Relaxed structures from a DFT study of trifluoroacetylacetone (enol) adsorbed on Si0.5Ge0.5(100)-(2×1), with one H on each dimer atom

They can include metastable forms and reference structures, such as a clean host or a free molecule. Learned potentials proposed many of the starting structures, and made any amorphous part.

A slab (C5F3Ge28H29O2Si28), relaxed in r2SCAN+rVV10 with the first 32 atoms held:
95
Lattice="11.0667 0 0 0 11.0667 0 0 0 32" pbc="T T F"
H 3.598 0.842 5.015
H 9.121 0.841 5.006
H 4.704 1.916 5.021
H 10.257 1.954 5.036
H 0.807 3.582 5.037
H 6.372 3.599 5.017
H 1.93 4.685 5.029
H 7.483 4.721 5.046
H 9.133 6.326 5.044
H 3.584 6.371 5
H 4.724 7.489 5.036
H 10.237 7.505 5.044
H 0.831 9.102 5.049
H 6.342 9.119 5.042
H 1.928 10.234 5.017
H 7.467 10.225 5.018
Ge 2.767 0 5.959
Ge 8.3 0 5.959
Si 0 2.767 5.959
Ge 5.533 2.767 5.959
Ge 2.767 5.533 5.959
Si 8.3 5.533 5.959
Si 0 8.3 5.959
Si 5.533 8.3 5.959
Si 1.383 1.383 7.343
Ge 6.917 1.383 7.343
Si 4.15 4.15 7.343
Ge 9.683 4.15 7.343
Si 1.383 6.917 7.343
Si 6.917 6.917 7.343
Ge 4.15 9.683 7.343
Ge 9.683 9.683 7.343
Si 2.726 2.808 8.675
Si 0.052 5.514 8.703
Ge 5.533 5.534 8.723
Ge 2.754 8.277 8.743
Si 8.256 8.301 8.688
Si 5.547 11.045 8.714
Ge 11.066 0.044 8.759
Ge 8.331 2.742 8.785
Ge 4.117 1.383 9.985
Ge 9.665 6.899 9.985
Si 1.381 4.14 10.136
Si 6.932 4.162 10.061
Si 1.395 9.7 10.056
Si 9.716 1.4 10.223
Ge 4.16 6.916 10.227
Ge 6.892 9.653 10.168
Ge 5.529 2.778 11.366
Si 8.279 5.543 11.356
Ge 11.056 8.318 11.362
Si 2.768 11.055 11.356
Si 0.047 2.774 11.56
Ge 2.738 5.498 11.642
Ge 8.331 11.049 11.608
Si 5.526 8.295 11.659
Si 1.46 1.305 12.805
Ge 9.653 4.239 12.833
Ge 6.829 1.418 12.907
Si 6.987 6.823 12.858
Si 9.764 9.611 12.886
Si 4.066 9.772 12.855
Ge 4.237 4.075 12.974
Ge 1.286 6.997 12.951
Si 0.464 10.636 14.038
Si 4.995 0.457 14.102
Ge 3.259 2.172 14.147
Ge 7.825 3.274 14.123
Si 6.126 5.014 14.115
Si 10.518 6.053 14.134
Ge 8.799 7.785 14.105
Ge 2.203 8.932 14.126
H 4.434 7.257 15.33
H 0.117 11.045 15.433
H 5.354 0.06 15.497
H 5.885 5.348 15.547
H 10.818 5.667 15.54
H 8.39 8.162 15.54
H 2.835 2.478 15.588
H 8.229 2.933 15.569
O 3.315 6.067 15.607
H 2.518 8.677 15.608
O 5.1 7.92 15.682
C 3.41 6.053 16.844
F 1.618 4.481 16.883
C 5.075 7.803 16.992
H 7.023 8.51 17.387
H 5.779 9.745 17.43
C 2.594 5.001 17.62
C 4.248 6.895 17.615
C 5.998 8.711 17.708
F 3.405 3.997 18.011
F 2.045 5.527 18.731
H 4.25 6.82 18.691
H 5.92 8.593 18.785

A slab (C5F3Ge28H29O2Si28), relaxed in r2SCAN+rVV10 with the first 32 atoms held:
95
Lattice="11.0667 0 0 0 11.0667 0 0 0 32" pbc="T T F"
H 3.598 0.842 5.015
H 9.121 0.841 5.006
H 4.704 1.916 5.021
H 10.257 1.954 5.036
H 0.807 3.582 5.037
H 6.372 3.599 5.017
H 1.93 4.685 5.029
H 7.483 4.721 5.046
H 9.133 6.326 5.044
H 3.584 6.371 5
H 4.724 7.489 5.036
H 10.237 7.505 5.044
H 0.831 9.102 5.049
H 6.342 9.119 5.042
H 1.928 10.234 5.017
H 7.467 10.225 5.018
Ge 2.767 0 5.959
Ge 8.3 0 5.959
Si 0 2.767 5.959
Ge 5.533 2.767 5.959
Ge 2.767 5.533 5.959
Si 8.3 5.533 5.959
Si 0 8.3 5.959
Si 5.533 8.3 5.959
Si 1.383 1.383 7.343
Ge 6.917 1.383 7.343
Si 4.15 4.15 7.343
Ge 9.683 4.15 7.343
Si 1.383 6.917 7.343
Si 6.917 6.917 7.343
Ge 4.15 9.683 7.343
Ge 9.683 9.683 7.343
Si 2.727 2.808 8.674
Si 0.051 5.515 8.702
Ge 5.533 5.535 8.723
Ge 2.755 8.278 8.744
Si 8.255 8.301 8.688
Si 5.548 11.044 8.714
Ge 11.065 0.044 8.759
Ge 8.332 2.741 8.785
Ge 4.117 1.382 9.985
Ge 9.664 6.899 9.985
Si 1.38 4.14 10.132
Si 6.935 4.164 10.06
Si 1.397 9.703 10.057
Si 9.713 1.396 10.223
Ge 4.167 6.923 10.227
Ge 6.891 9.653 10.17
Ge 5.535 2.774 11.362
Si 8.278 5.547 11.359
Ge 11.052 8.324 11.359
Si 2.772 11.054 11.36
Si 0.045 2.772 11.555
Ge 2.741 5.502 11.63
Ge 8.328 11.046 11.615
Si 5.53 8.298 11.669
Si 1.455 1.306 12.799
Ge 9.651 4.234 12.827
Ge 6.825 1.416 12.915
Si 6.993 6.828 12.869
Ge 1.29 7.002 12.936
Si 9.762 9.606 12.894
Si 4.07 9.777 12.865
Ge 4.243 4.08 12.959
Si 0.462 10.637 14.038
Si 4.988 0.465 14.116
Ge 3.254 2.184 14.132
Ge 7.824 3.274 14.124
Si 6.128 5.018 14.114
Si 10.53 6.046 14.119
Ge 8.808 7.776 14.123
Ge 2.204 8.936 14.124
H 3.934 6.723 15.324
H 0.119 11.048 15.432
H 5.327 0.091 15.517
H 5.863 5.34 15.544
H 10.858 5.64 15.519
H 2.817 2.516 15.571
H 8.232 2.937 15.569
O 5.065 7.898 15.628
H 8.422 8.129 15.562
H 2.501 8.672 15.608
O 3.269 6.053 15.665
C 4.98 7.878 16.865
F 6.747 9.481 16.932
C 3.302 6.136 16.977
H 2.596 4.186 17.372
H 1.353 5.422 17.355
C 4.138 7.023 17.618
C 2.377 5.214 17.672
C 5.819 8.888 17.673
F 5.015 9.843 18.183
H 4.142 7.07 18.696
F 6.431 8.287 18.711
H 2.455 5.308 18.752

A slab (C5F3Ge28H29O2Si28), relaxed in r2SCAN+rVV10 with the first 32 atoms held:
95
Lattice="11.0667 0 0 0 11.0667 0 0 0 32" pbc="T T F"
H 3.598 0.842 5.015
H 9.121 0.841 5.006
H 4.704 1.916 5.021
H 10.257 1.954 5.036
H 0.807 3.582 5.037
H 6.372 3.599 5.017
H 1.93 4.685 5.029
H 7.483 4.721 5.046
H 9.133 6.326 5.044
H 3.584 6.371 5
H 4.724 7.489 5.036
H 10.237 7.505 5.044
H 0.831 9.102 5.049
H 6.342 9.119 5.042
H 1.928 10.234 5.017
H 7.467 10.225 5.018
Ge 2.767 0 5.959
Ge 8.3 0 5.959
Si 0 2.767 5.959
Ge 5.533 2.767 5.959
Ge 2.767 5.533 5.959
Si 8.3 5.533 5.959
Si 0 8.3 5.959
Si 5.533 8.3 5.959
Si 1.383 1.383 7.343
Ge 6.917 1.383 7.343
Si 4.15 4.15 7.343
Ge 9.683 4.15 7.343
Si 1.383 6.917 7.343
Si 6.917 6.917 7.343
Ge 4.15 9.683 7.343
Ge 9.683 9.683 7.343
Si 2.723 2.807 8.677
Si 0.051 5.511 8.705
Ge 5.532 5.531 8.72
Ge 2.752 8.277 8.741
Si 8.26 8.303 8.687
Si 5.549 11.048 8.713
Ge 0 0.047 8.76
Ge 8.335 2.742 8.787
Ge 4.117 1.384 9.986
Ge 9.665 6.899 9.986
Si 1.365 4.125 10.142
Si 6.934 4.164 10.059
Si 1.397 9.702 10.056
Si 9.73 1.412 10.229
Ge 4.151 6.907 10.219
Ge 6.908 9.668 10.164
Ge 5.534 2.778 11.363
Si 8.282 5.542 11.357
Ge 11.056 8.322 11.362
Si 2.765 11.059 11.358
Ge 8.354 0.003 11.614
Si 0.044 2.772 11.606
Ge 2.72 5.482 11.632
Si 5.53 8.297 11.617
Si 1.471 1.288 12.847
Si 6.972 6.841 12.822
Si 4.085 9.758 12.815
Ge 6.849 1.44 12.913
Ge 9.632 4.252 12.873
Ge 1.275 6.984 12.944
Si 9.784 9.625 12.894
Ge 4.224 4.063 12.963
Si 5.042 0.414 14.076
Ge 3.318 2.12 14.148
Si 6.057 5.087 14.108
Si 10.469 6.106 14.137
Ge 8.756 7.827 14.087
Ge 2.277 8.869 14.119
Si 0.522 10.579 14.067
Ge 7.766 3.336 14.153
H 1.555 4.32 15.401
H 5.394 -0.001 15.467
O 0.429 3.211 15.502
H 5.729 5.508 15.5
H 8.333 8.196 15.518
H 0.184 10.959 15.471
H 2.984 2.373 15.625
H 8.141 3.004 15.607
H 10.728 5.791 15.57
H 2.682 8.544 15.564
O 2.215 4.956 15.847
H 9.871 1.59 16.535
C 0.322 3.076 16.736
C 2.03 4.742 17.128
C 10.424 2.096 17.321
C 1.135 3.857 17.638
F 2.777 6.887 17.738
F 4.225 5.277 17.77
H 10.965 1.362 17.924
H 9.731 2.611 17.991
C 2.939 5.583 17.999
H 1.041 3.738 18.706
F 2.696 5.388 19.301

A slab (C5F3Ge28H29O2Si28), relaxed in r2SCAN+rVV10 with the first 32 atoms held:
95
Lattice="11.0667 0 0 0 11.0667 0 0 0 32" pbc="T T F"
H 3.598 0.842 5.015
H 9.121 0.841 5.006
H 4.704 1.916 5.021
H 10.257 1.954 5.036
H 0.807 3.582 5.037
H 6.372 3.599 5.017
H 1.93 4.685 5.029
H 7.483 4.721 5.046
H 9.133 6.326 5.044
H 3.584 6.371 5
H 4.724 7.489 5.036
H 10.237 7.505 5.044
H 0.831 9.102 5.049
H 6.342 9.119 5.042
H 1.928 10.234 5.017
H 7.467 10.225 5.018
Ge 2.767 0 5.959
Ge 8.3 0 5.959
Si 0 2.767 5.959
Ge 5.533 2.767 5.959
Ge 2.767 5.533 5.959
Si 8.3 5.533 5.959
Si 0 8.3 5.959
Si 5.533 8.3 5.959
Si 1.383 1.383 7.343
Ge 6.917 1.383 7.343
Si 4.15 4.15 7.343
Ge 9.683 4.15 7.343
Si 1.383 6.917 7.343
Si 6.917 6.917 7.343
Ge 4.15 9.683 7.343
Ge 9.683 9.683 7.343
Si 2.723 2.808 8.677
Si 0.051 5.512 8.705
Ge 5.532 5.532 8.72
Ge 2.752 8.277 8.741
Si 8.259 8.302 8.687
Si 5.548 11.047 8.713
Ge -0.001 0.047 8.76
Ge 8.334 2.742 8.786
Ge 4.117 1.385 9.986
Ge 9.666 6.9 9.987
Si 1.369 4.129 10.143
Si 6.933 4.162 10.059
Si 1.395 9.701 10.056
Si 9.726 1.409 10.227
Ge 4.147 6.904 10.22
Ge 6.904 9.664 10.164
Ge 5.531 2.78 11.364
Si 8.281 5.542 11.356
Ge 11.057 8.32 11.364
Si 2.766 11.058 11.356
Ge 8.348 -0.001 11.611
Si 0.045 2.772 11.597
Ge 2.72 5.484 11.642
Si 5.525 8.293 11.62
Si 1.469 1.287 12.839
Si 6.971 6.836 12.825
Si 4.08 9.757 12.819
Ge 6.845 1.436 12.907
Ge 9.632 4.249 12.868
Si 9.778 9.624 12.889
Ge 4.223 4.062 12.97
Ge 1.272 6.984 12.953
Si 5.038 0.414 14.077
Ge 3.313 2.122 14.148
Si 6.075 5.066 14.105
Si 10.466 6.106 14.139
Ge 8.753 7.826 14.086
Ge 2.256 8.886 14.118
Si 0.5 10.595 14.07
Ge 7.781 3.313 14.155
H 1.054 3.843 15.437
H 5.39 0 15.468
O 2.183 4.96 15.498
H 5.761 5.478 15.506
H 8.329 8.196 15.517
H 0.152 10.991 15.464
H 2.969 2.371 15.623
H 8.171 2.966 15.598
H 10.71 5.784 15.572
H 2.655 8.578 15.572
O 0.415 3.206 15.909
H 3.817 6.604 16.466
C 2.333 5.096 16.727
C 0.65 3.419 17.181
C 3.321 6.074 17.274
C 1.557 4.311 17.658
F 11.056 1.259 17.832
F 9.56 2.823 17.901
H 4.062 5.55 17.883
H 2.815 6.787 17.931
C 10.861 2.56 18.088
H 1.691 4.429 18.722
F 0.075 2.773 19.38

A slab (C5F3Ge28H29O2Si28), relaxed in r2SCAN+rVV10 with the first 32 atoms held:
95
Lattice="11.0667 0 0 0 11.0667 0 0 0 32" pbc="T T F"
H 3.598 0.842 5.015
H 9.121 0.841 5.006
H 4.704 1.916 5.021
H 10.257 1.954 5.036
H 0.807 3.582 5.037
H 6.372 3.599 5.017
H 1.93 4.685 5.029
H 7.483 4.721 5.046
H 9.133 6.326 5.044
H 3.584 6.371 5
H 4.724 7.489 5.036
H 10.237 7.505 5.044
H 0.831 9.102 5.049
H 6.342 9.119 5.042
H 1.928 10.234 5.017
H 7.467 10.225 5.018
Ge 2.767 0 5.959
Ge 8.3 0 5.959
Si 0 2.767 5.959
Ge 5.533 2.767 5.959
Ge 2.767 5.533 5.959
Si 8.3 5.533 5.959
Si 0 8.3 5.959
Si 5.533 8.3 5.959
Si 1.383 1.383 7.343
Ge 6.917 1.383 7.343
Si 4.15 4.15 7.343
Ge 9.683 4.15 7.343
Si 1.383 6.917 7.343
Si 6.917 6.917 7.343
Ge 4.15 9.683 7.343
Ge 9.683 9.683 7.343
Si 2.724 2.808 8.676
Si 0.052 5.512 8.703
Ge 5.536 5.532 8.721
Ge 2.754 8.274 8.739
Si 8.258 8.303 8.69
Si 5.549 11.049 8.714
Ge -0.001 0.042 8.761
Ge 8.332 2.741 8.785
Ge 4.12 1.387 9.986
Ge 9.667 6.899 9.986
Si 1.369 4.13 10.139
Si 6.935 4.162 10.063
Si 1.395 9.693 10.055
Si 9.717 1.401 10.223
Ge 4.16 6.915 10.218
Ge 6.906 9.669 10.169
Si 2.768 11.053 11.347
Ge 5.532 2.782 11.372
Si 8.284 5.544 11.359
Ge 11.052 8.318 11.37
Ge 8.34 0.003 11.629
Si 0.039 2.761 11.578
Ge 2.732 5.49 11.624
Si 5.532 8.304 11.631
Si 1.465 1.285 12.812
Si 6.98 6.839 12.833
Si 4.084 9.776 12.827
Ge 6.829 1.442 12.932
Ge 9.63 4.224 12.857
Ge 1.288 6.98 12.945
Si 9.778 9.622 12.902
Ge 4.223 4.074 12.966
Si 4.998 0.451 14.103
Ge 3.259 2.162 14.147
Si 6.064 5.088 14.122
Si 10.495 6.052 14.127
Ge 8.778 7.807 14.093
Ge 2.268 8.886 14.117
Si 0.509 10.597 14.066
Ge 7.768 3.327 14.171
H 5.349 0.03 15.491
H 5.742 5.524 15.51
H 8.351 8.18 15.523
H 0.166 11.007 15.461
H 2.813 2.457 15.577
H 8.183 2.982 15.611
H 2.678 8.559 15.563
O 10.788 5.577 15.7
H 0.077 7.556 16.246
H 0.552 4.153 16.457
C 0.072 6.561 16.714
O 1.316 3.891 17.007
F 4.075 4.093 17.169
C 1.438 6.271 17.255
C 1.922 5.034 17.386
H 9.092 6.739 17.375
H 2.029 7.101 17.614
C 10.074 6.519 17.797
C 3.256 4.747 18.018
H 10.053 5.531 18.257
F 3.887 5.867 18.4
H 10.298 7.255 18.571
F 3.118 3.965 19.104

A slab (C5F3Ge28H29O2Si28), relaxed in r2SCAN+rVV10 with the first 32 atoms held:
95
Lattice="11.0667 0 0 0 11.0667 0 0 0 32" pbc="T T F"
H 3.598 0.842 5.015
H 9.121 0.841 5.006
H 4.704 1.916 5.021
H 10.257 1.954 5.036
H 0.807 3.582 5.037
H 6.372 3.599 5.017
H 1.93 4.685 5.029
H 7.483 4.721 5.046
H 9.133 6.326 5.044
H 3.584 6.371 5
H 4.724 7.489 5.036
H 10.237 7.505 5.044
H 0.831 9.102 5.049
H 6.342 9.119 5.042
H 1.928 10.234 5.017
H 7.467 10.225 5.018
Ge 2.767 0 5.959
Ge 8.3 0 5.959
Si 0 2.767 5.959
Ge 5.533 2.767 5.959
Ge 2.767 5.533 5.959
Si 8.3 5.533 5.959
Si 0 8.3 5.959
Si 5.533 8.3 5.959
Si 1.383 1.383 7.343
Ge 6.917 1.383 7.343
Si 4.15 4.15 7.343
Ge 9.683 4.15 7.343
Si 1.383 6.917 7.343
Si 6.917 6.917 7.343
Ge 4.15 9.683 7.343
Ge 9.683 9.683 7.343
Si 2.725 2.807 8.675
Si 0.049 5.512 8.702
Ge 5.534 5.533 8.722
Ge 2.755 8.276 8.741
Si 8.258 8.303 8.688
Si 5.548 11.05 8.715
Ge 11.064 0.045 8.761
Ge 8.332 2.74 8.787
Ge 4.119 1.389 9.989
Ge 9.665 6.899 9.985
Si 1.366 4.127 10.133
Si 6.935 4.164 10.061
Si 1.397 9.699 10.053
Si 9.714 1.398 10.23
Ge 4.162 6.918 10.223
Ge 6.905 9.668 10.166
Ge 5.541 2.777 11.372
Si 8.287 5.538 11.358
Ge 11.057 8.321 11.361
Si 2.771 11.053 11.353
Si 0.036 2.765 11.579
Ge 2.723 5.492 11.615
Si 5.536 8.31 11.637
Ge 8.339 11.055 11.634
Si 1.452 1.277 12.813
Si 7 6.852 12.833
Si 4.08 9.774 12.84
Ge 6.834 1.433 12.936
Ge 9.636 4.235 12.859
Ge 1.281 6.981 12.932
Si 9.783 9.606 12.904
Ge 4.217 4.078 12.953
Si 4.996 0.455 14.112
Ge 3.248 2.166 14.134
Si 6.074 5.088 14.09
Ge 8.808 7.787 14.122
Ge 2.264 8.872 14.125
Si 0.507 10.587 14.071
Ge 7.784 3.314 14.16
Si 10.524 6.046 14.152
H 5.339 0.048 15.507
H 10.869 5.653 15.548
H 8.371 8.19 15.537
H 0.162 11.004 15.461
H 2.807 2.506 15.569
H 8.198 2.964 15.596
O 5.719 5.667 15.617
H 2.664 8.538 15.571
H 4.745 3.906 16.123
H 3.228 5.783 16.509
H 7.236 6.22 16.456
C 5.139 4.801 16.627
O 7.92 5.929 17.087
C 3.978 5.542 17.264
C 6.175 4.354 17.611
H 4.332 6.466 17.723
C 7.389 4.887 17.762
H 3.514 4.925 18.035
F 9.499 3.907 18.084
H 5.908 3.519 18.245
C 8.398 4.337 18.733
F 7.917 3.305 19.439
F 8.802 5.276 19.606
